Relaxed crystal structures

Cs3LiPb4 (Pmmn), relaxed in r2SCAN:
{"group": "Pmmn", "origin": 2, "cell": {"a": 7.584, "b": 13.983, "c": 7.048}, "sites": [["Cs", "2b", 0.25, 0.75, 0.5486], ["Cs", "4e", 0.25, 0.5094, 0.1642], ["Li", "2a", 0.25, 0.25, 0.3095], ["Pb", "4f", 0.4604, 0.25, 0.9564], ["Pb", "4e", 0.25, 0.3636, 0.6618]]}
